Relaxed structures: Pm-3m TbMg(100) on Pnma NiSi(001)

6 cells of TbMg(100) on 5 of NiSi(001), with [012] along [120]; the film is strained by +0.5% and −1.8% in the plane and +0.9% along its normal. The learned potential PET-MAD placed the film on the substrate, for up to three pairs of terminations. DFT then relaxed up to 6 Å on each side of the interface, with the rest of the substrate held and the rest of the film rigid, and the same atoms of each slab alone.

The interface (24 Mg, 50 Ni, 50 Si and 24 Tb atoms), relaxed in r2SCAN+rVV10:
148
Lattice="-6.657 5.109 0 -3.3285 -10.218 0 0 0 40.96" pbc="T T F"
Si -4.159 -9.282 6.545
Si -7.488 -4.173 6.545
Si -4.159 -4.173 6.545
Si -7.488 0.936 6.545
Si -4.159 0.936 6.545
Ni -5.825 -7.796 6.962
Ni -9.154 -2.687 6.962
Ni -5.825 -2.687 6.962
Ni -2.497 -2.687 6.962
Ni -5.825 2.421 6.962
Ni -9.153 -5.196 7.624
Ni -5.824 -5.196 7.624
Ni -2.496 -5.196 7.624
Ni -5.824 -0.087 7.624
Ni -2.496 -0.087 7.624
Si -7.489 -6.755 8.099
Si -4.161 -6.755 8.099
Si -7.489 -1.646 8.099
Si -4.161 -1.646 8.099
Si -0.832 -1.646 8.099
Si -9.153 -3.497 9.117
Si -5.825 -3.497 9.117
Si -2.496 -3.497 9.117
Si -5.825 1.612 9.117
Si -2.496 1.612 9.117
Ni -7.49 -5.085 9.671
Ni -4.161 -5.085 9.671
Ni -7.49 0.024 9.671
Ni -4.161 0.024 9.671
Ni -0.833 0.024 9.671
Ni -4.161 -7.619 10.332
Ni -7.489 -2.51 10.332
Ni -4.161 -2.51 10.332
Ni -0.832 -2.51 10.332
Ni -4.161 2.599 10.332
Si -5.824 -6.025 10.929
Si -2.496 -6.025 10.929
Si -5.824 -0.916 10.929
Si -2.496 -0.916 10.929
Si -5.824 4.193 10.929
Si -4.161 -9.304 11.844
Si -7.489 -4.195 11.844
Si -4.161 -4.195 11.844
Si -7.489 0.914 11.844
Si -4.161 0.914 11.844
Ni -5.825 -7.705 12.432
Ni -9.153 -2.595 12.432
Ni -5.825 -2.595 12.432
Ni -2.496 -2.595 12.432
Ni -5.825 2.513 12.432
Ni -9.153 -5.15 13.115
Ni -5.825 -5.15 13.115
Ni -2.496 -5.15 13.115
Ni -5.825 -0.041 13.115
Ni -2.496 -0.041 13.115
Si -7.489 -6.749 13.703
Si -4.161 -6.749 13.703
Si -7.489 -1.64 13.703
Si -4.161 -1.64 13.703
Si -0.832 -1.64 13.703
Si -9.148 -3.47 14.604
Si -5.811 -3.453 14.625
Si -2.476 -3.478 14.637
Si -5.835 1.626 14.616
Si -2.497 1.621 14.672
Ni -7.509 -5.061 15.127
Ni -4.17 -5.05 15.208
Ni -7.438 0.027 15.27
Ni -4.168 0.012 15.256
Ni -0.809 0.021 15.253
Ni -4.106 -7.65 15.853
Ni -7.489 -2.459 15.87
Ni -4.128 -2.52 15.923
Ni -0.83 -2.543 15.897
Ni -4.228 2.57 15.885
Si -5.849 -6.085 16.383
Si -2.525 -5.996 16.47
Si -2.458 -0.953 16.529
Si -5.777 -0.947 16.613
Si -5.816 4.162 16.563
Si -7.475 -4.171 17.227
Si -4.208 -4.13 17.502
Si -7.469 0.834 17.512
Si -4.264 1.014 17.51
Si -4.074 -9.315 17.555
Ni -5.802 -7.817 17.784
Ni -2.505 -7.681 17.949
Ni -5.91 -2.634 18.142
Ni -2.25 -2.568 18.147
Ni -6.101 2.526 18.128
Ni -6.007 -5.26 18.49
Ni -2.618 -5.214 18.624
Ni -2.556 -0.024 18.616
Ni -8.85 -5.087 18.657
Ni -5.689 -0.094 18.82
Si -4.387 -6.729 19.079
Si -4.073 -1.766 19.203
Si -7.635 -1.428 19.299
Si -0.596 -1.07 19.583
Si -7.184 -3.96 19.884
Tb -4.128 3 20.005
Tb -7.561 1.329 20.548
Tb -4.372 -4.425 20.666
Tb -3.105 -8.48 20.832
Tb -2.819 -0.247 21.257
Tb -5.984 -1.738 21.422
Mg -6.726 3.986 22.64
Mg -7.037 -4.474 22.727
Mg -5.421 -7.423 22.776
Mg -2.078 -5.91 22.916
Mg -5.245 1.074 22.924
Mg -3.396 -2.689 23.117
Tb -2.807 -8.55 24.72
Tb -4.501 -5.117 24.838
Tb -6.079 -1.707 24.831
Tb -2.701 0.026 24.776
Tb -7.767 -6.797 24.91
Tb -7.69 1.651 24.866
Mg -5.255 -7.671 26.735
Mg -6.919 -4.265 26.735
Mg -3.591 -2.562 26.735
Mg -8.584 -0.859 26.735
Mg -5.255 0.844 26.735
Mg -6.919 4.25 26.735
Tb -7.751 -6.82 28.646
Tb -4.423 -5.117 28.646
Tb -9.416 -3.414 28.646
Tb -6.087 -1.711 28.646
Tb -2.759 -0.008 28.646
Tb -7.751 1.695 28.646
Mg -5.253 -7.672 30.543
Mg -6.917 -4.266 30.543
Mg -3.588 -2.563 30.543
Mg -8.581 -0.86 30.543
Mg -5.253 0.843 30.543
Mg -6.917 4.249 30.543
Tb -7.751 -6.822 32.476
Tb -4.423 -5.119 32.476
Tb -9.416 -3.416 32.476
Tb -6.087 -1.713 32.476
Tb -2.758 -0.01 32.476
Tb -7.751 1.693 32.476
Mg -5.253 -7.674 34.446
Mg -6.917 -4.268 34.446
Mg -3.588 -2.565 34.446
Mg -8.581 -0.862 34.446
Mg -5.253 0.841 34.446
Mg -6.917 4.247 34.446

The strained slab of Pm-3m TbMg(100) alone (24 Mg and 24 Tb atoms), relaxed in r2SCAN+rVV10:
48
Lattice="-6.657 5.109 0 -3.3285 -10.218 0 0 0 26.88" pbc="T T F"
Tb -4.42 -5.131 6.84
Tb -9.412 -3.428 6.84
Tb -6.084 -1.725 6.84
Tb -2.755 -0.022 6.84
Tb -7.748 1.681 6.84
Tb -4.42 3.384 6.84
Mg -5.252 -7.686 8.643
Mg -6.916 -4.28 8.643
Mg -3.588 -2.577 8.643
Mg -8.58 -0.874 8.643
Mg -5.252 0.829 8.643
Mg -6.916 4.235 8.643
Tb -4.42 -5.131 10.507
Tb -9.412 -3.428 10.507
Tb -6.084 -1.725 10.507
Tb -2.756 -0.022 10.507
Tb -7.748 1.681 10.507
Tb -4.42 3.384 10.507
Mg -5.252 -7.686 12.431
Mg -6.916 -4.28 12.431
Mg -3.588 -2.577 12.431
Mg -8.581 -0.874 12.431
Mg -5.252 0.829 12.431
Mg -6.916 4.235 12.431
Tb -4.42 -5.131 14.343
Tb -9.413 -3.428 14.343
Tb -6.084 -1.725 14.343
Tb -2.756 -0.022 14.343
Tb -7.748 1.681 14.343
Tb -4.42 3.384 14.343
Mg -5.25 -7.686 16.24
Mg -6.914 -4.28 16.24
Mg -3.585 -2.577 16.24
Mg -8.578 -0.874 16.24
Mg -5.25 0.829 16.24
Mg -6.914 4.235 16.24
Tb -4.42 -5.133 18.173
Tb -9.412 -3.431 18.173
Tb -6.084 -1.728 18.173
Tb -2.755 -0.025 18.173
Tb -7.748 1.678 18.173
Tb -4.42 3.381 18.173
Mg -5.25 -7.688 20.142
Mg -6.914 -4.282 20.142
Mg -3.585 -2.579 20.142
Mg -8.578 -0.876 20.142
Mg -5.25 0.827 20.142
Mg -6.914 4.233 20.142

The interface (24 Mg, 50 Ni, 50 Si and 24 Tb atoms), relaxed in r2SCAN+rVV10:
148
Lattice="-6.657 5.109 0 -3.3285 -10.218 0 0 0 40.96" pbc="T T F"
Si -4.159 -9.282 6.79
Si -7.488 -4.173 6.79
Si -4.159 -4.173 6.79
Si -7.488 0.936 6.79
Si -4.159 0.936 6.79
Ni -5.825 -7.796 7.207
Ni -9.154 -2.687 7.207
Ni -5.825 -2.687 7.207
Ni -2.497 -2.687 7.207
Ni -5.825 2.421 7.207
Ni -9.153 -5.196 7.869
Ni -5.824 -5.196 7.869
Ni -2.496 -5.196 7.869
Ni -5.824 -0.087 7.869
Ni -2.496 -0.087 7.869
Si -7.489 -6.755 8.344
Si -4.161 -6.755 8.344
Si -7.489 -1.646 8.344
Si -4.161 -1.646 8.344
Si -0.832 -1.646 8.344
Si -9.153 -3.497 9.362
Si -5.825 -3.497 9.362
Si -2.496 -3.497 9.362
Si -5.825 1.612 9.362
Si -2.496 1.612 9.362
Ni -7.49 -5.085 9.917
Ni -4.161 -5.085 9.917
Ni -7.49 0.024 9.917
Ni -4.161 0.024 9.917
Ni -0.833 0.024 9.917
Ni -4.161 -7.619 10.577
Ni -7.489 -2.51 10.577
Ni -4.161 -2.51 10.577
Ni -0.832 -2.51 10.577
Ni -4.161 2.599 10.577
Si -5.824 -6.025 11.174
Si -2.496 -6.025 11.174
Si -5.824 -0.916 11.174
Si -2.496 -0.916 11.174
Si -5.824 4.193 11.174
Si -4.161 -9.304 12.089
Si -7.489 -4.195 12.089
Si -4.161 -4.195 12.089
Si -7.489 0.914 12.089
Si -4.161 0.914 12.089
Ni -5.825 -7.705 12.677
Ni -9.153 -2.595 12.677
Ni -5.825 -2.595 12.677
Ni -2.496 -2.595 12.677
Ni -5.825 2.513 12.677
Ni -9.153 -5.15 13.36
Ni -5.825 -5.15 13.36
Ni -2.496 -5.15 13.36
Ni -5.825 -0.041 13.36
Ni -2.496 -0.041 13.36
Si -7.489 -6.749 13.948
Si -4.161 -6.749 13.948
Si -7.489 -1.64 13.948
Si -4.161 -1.64 13.948
Si -0.832 -1.64 13.948
Si -9.151 -3.459 14.87
Si -5.839 -3.479 14.869
Si -2.488 -3.463 14.874
Si -5.819 1.622 14.87
Si -2.488 1.628 14.869
Ni -4.162 -5.067 15.443
Ni -7.525 -5.074 15.479
Ni -7.506 0.034 15.482
Ni -4.13 0.026 15.466
Ni -0.788 0.034 15.482
Ni -4.172 -7.617 16.12
Ni -4.175 -2.496 16.117
Ni -7.454 2.579 16.147
Ni -4.172 2.567 16.125
Ni -7.476 -2.514 16.154
Si -2.517 -6.06 16.734
Si -5.85 -6.045 16.724
Si -5.823 -0.909 16.75
Si -2.439 -0.948 16.744
Si -5.814 4.147 16.812
Si -4.199 -4.144 17.6
Si -4.163 -9.142 17.734
Si -7.505 -4.209 17.694
Si -4.095 0.835 17.656
Si -7.514 0.926 17.708
Ni -6.042 -7.703 18.274
Ni -9.111 -2.585 18.329
Ni -5.839 -2.585 18.314
Ni -2.478 -2.61 18.266
Ni -5.607 2.526 18.423
Ni -9.245 -5.151 18.939
Ni -5.756 -5.176 18.867
Ni -2.705 -5.223 18.858
Ni -2.288 -0.087 18.918
Ni -5.788 -0.02 18.862
Si -7.481 -1.356 19.373
Si -4.087 -1.381 19.407
Si -4.364 -6.83 19.507
Si -0.745 -1.598 19.555
Si -7.46 -6.433 19.722
Mg -7.489 -3.835 20.429
Mg -4.198 -3.839 20.444
Mg -7.589 1.06 20.475
Mg -3.939 1.189 20.5
Tb -4.047 -9.148 21.27
Mg -2.563 -6.421 21.279
Mg -2.521 -1.512 21.589
Tb -5.727 -1.326 21.721
Tb -5.879 3.128 22.004
Tb -5.835 -5.971 22.195
Tb -2.526 -4.28 23.293
Tb -7.817 -2.831 23.441
Mg -3.5 1.461 24.121
Mg -1.669 -1.523 24.515
Mg -3.787 -6.996 24.566
Mg -6.533 0.004 24.603
Mg -8.548 -5.422 24.671
Mg -5.114 -3.454 24.702
Tb -4.306 -9.457 26.622
Tb -5.971 -6.051 26.622
Tb -2.642 -4.348 26.622
Tb -7.635 -2.645 26.622
Tb -4.306 -0.942 26.622
Tb -5.971 2.464 26.622
Mg -3.474 -6.902 28.534
Mg -8.467 -5.2 28.534
Mg -5.139 -3.497 28.534
Mg -1.81 -1.794 28.534
Mg -6.803 -0.091 28.534
Mg -3.474 1.612 28.534
Tb -4.309 -9.456 30.45
Tb -5.973 -6.05 30.45
Tb -2.644 -4.347 30.45
Tb -7.637 -2.644 30.45
Tb -4.309 -0.941 30.45
Tb -5.973 2.465 30.45
Mg -3.473 -6.901 32.368
Mg -8.466 -5.198 32.368
Mg -5.137 -3.495 32.368
Mg -1.809 -1.792 32.368
Mg -6.801 -0.089 32.368
Mg -3.473 1.614 32.368
Tb -4.306 -9.459 34.226
Tb -5.97 -6.053 34.226
Tb -2.642 -4.35 34.226
Tb -7.634 -2.647 34.226
Tb -4.306 -0.944 34.226
Tb -5.97 2.462 34.226

The strained slab of Pm-3m TbMg(100) alone (24 Mg and 24 Tb atoms), relaxed in r2SCAN+rVV10:
48
Lattice="-6.657 5.109 0 -3.3285 -10.218 0 0 0 26.88" pbc="T T F"
Mg -3.469 -6.917 6.714
Mg -8.461 -5.216 6.714
Mg -5.135 -3.514 6.714
Mg -1.805 -1.813 6.713
Mg -6.803 -0.107 6.715
Mg -3.469 1.6 6.713
Tb -5.967 -6.067 8.74
Tb -2.639 -4.364 8.74
Tb -7.631 -2.66 8.739
Tb -4.303 -0.958 8.737
Tb -0.974 0.744 8.738
Tb -5.967 2.448 8.738
Mg -1.807 -1.809 10.65
Mg -3.471 1.596 10.65
Mg -3.471 -6.919 10.65
Mg -8.464 -5.215 10.65
Mg -5.136 -3.511 10.65
Mg -6.799 -0.106 10.65
Tb -5.968 -6.066 12.541
Tb -2.639 -4.363 12.541
Tb -7.632 -2.66 12.541
Tb -4.304 -0.957 12.541
Tb -0.975 0.746 12.541
Tb -5.968 2.449 12.541
Mg -3.472 -6.918 14.453
Mg -8.464 -5.215 14.453
Mg -5.136 -3.512 14.453
Mg -1.807 -1.809 14.453
Mg -6.8 -0.106 14.453
Mg -3.471 1.597 14.453
Tb -5.97 -6.066 16.369
Tb -2.641 -4.362 16.369
Tb -7.634 -2.659 16.369
Tb -4.306 -0.956 16.369
Tb -0.977 0.747 16.369
Tb -5.97 2.449 16.369
Mg -3.47 -6.916 18.287
Mg -8.463 -5.213 18.287
Mg -5.134 -3.51 18.287
Mg -1.806 -1.807 18.287
Mg -6.798 -0.104 18.287
Mg -3.47 1.599 18.287
Tb -5.967 -6.068 20.145
Tb -2.639 -4.365 20.145
Tb -7.632 -2.662 20.145
Tb -4.303 -0.959 20.145
Tb -0.975 0.744 20.145
Tb -5.967 2.447 20.145
